Tetragonal K2MoOBr5 from first principles

This crystal was modelled from Cs2MoOBr5 (I4mm; itself a constructed crystal) by replacing Cs by K.

Our DFT code relaxed the cell in HSE06, with our DFT code's soft PAW datasets, plane waves to 420 eV, Gaussian smearing of 0.02 eV, and energies, forces and stresses corrected to twice the k-points along each axis by r2SCAN's change. A copy was also relaxed with r2SCAN (our DFT code) and the machine-learned potential MACE-MPA-0.

Computing times, on virtual CPUs of a shared Intel Xeon server
Method | k-points | One run
HSE06 (our DFT code) | 2×2×2 | 2.3 min on 1 CPU
r2SCAN (our DFT code) | 5×5×5 | 4.4 min on 1 CPU
r2SCAN (our DFT code, second run) | 5×5×5 | 2.6 min on 1 CPU
mBEEF (VASP) | 5×5×5 | not given
DD-PBE0 (our DFT code) | 3×3×3 | 4 min on 2 CPUs
MACE-MPA-0 | n/a | under 1 s on 1 CPU
PBEsol+DMFT (w2dynamics) | 6×6×6 | not given
One run is the wall time to compute the 9-atom cell from scratch, at fixed geometry with those k-points, plus any analysis of its bands, orbitals and charges, which differs between methods. One run of DD-PBE0 (our DFT code) leaves out the run for its permittivity. Semilocal runs correct the energies, forces and stresses of HSE06 (our DFT code) for a coarse k-mesh, and a single run's time leaves them out. DMFT's k-points and times are for primitive cells, which can have fewer atoms, and one run covers its bands and all the iterations of its loop.

A machine-learned potential finds that this structure, once disturbed, distorts and gains at least 12 meV per atom. The formation energy's elemental references include the Br2 molecule. The HSE06 k-mesh is coarse, which can put its gap about 0.05 eV off. Bulk K2MoOBr5 was computed with parallel spins. At its relaxed geometry under PBEsol, the lower of two antiparallel starts ends within 15 meV per magnetic atom, so the true order is left open.

data_K2MoOBr5
_symmetry_space_group_name_H-M 'I4mm'
_symmetry_Int_Tables_number 107
_cell_length_a 7.548
_cell_length_b 7.548
_cell_length_c 10.032
_cell_angle_alpha 90
_cell_angle_beta 90
_cell_angle_gamma 90
loop_
_atom_site_label
_atom_site_fract_x
_atom_site_fract_y
_atom_site_fract_z
O1 0 0 0.9374
Br1 0 0 0.5029
Br2 0.2615 0.2615 0.2499
Mo1 0 0 0.7721
K1 0 0.5 0.0007

Method | Band gap (eV) | Formation energy (eV/atom) | Spin moment per atom (μB) | Volume per atom (Å³)
HSE06 | 2.38 | −1.450 | 0.11 | 31.75
r2SCAN | 1.36 | −1.581 | 0.11 | 30.58
MACE-MPA-0 | n/a | n/a | n/a | 32.74

Local-orbital LDA in the program SIESTA disagrees on the band gap, giving 0.23 eV. The hybrid DD-PBE0 in our DFT code disagrees on the band gap, giving 3.40 eV. Dynamical mean-field theory (PBEsol+DMFT in w2dynamics; U = 3.7 eV and J = 0.53 eV on Mo d; a static U of 3 eV on Br p and 8 eV on O p) describes the paramagnet at 600 K. Such results depend on U and J, and a gap is typically 0.6 eV off. The paramagnet is an insulator, whose states are 67% Mo d just below the gap and 67% just above. It has a gap of about 1.0 eV and unscreened d moments of up to 0.9 μB.

At 0 K, HSE06 finds it unstable, with imaginary vibration at the zone centre (down to 32i cm⁻¹).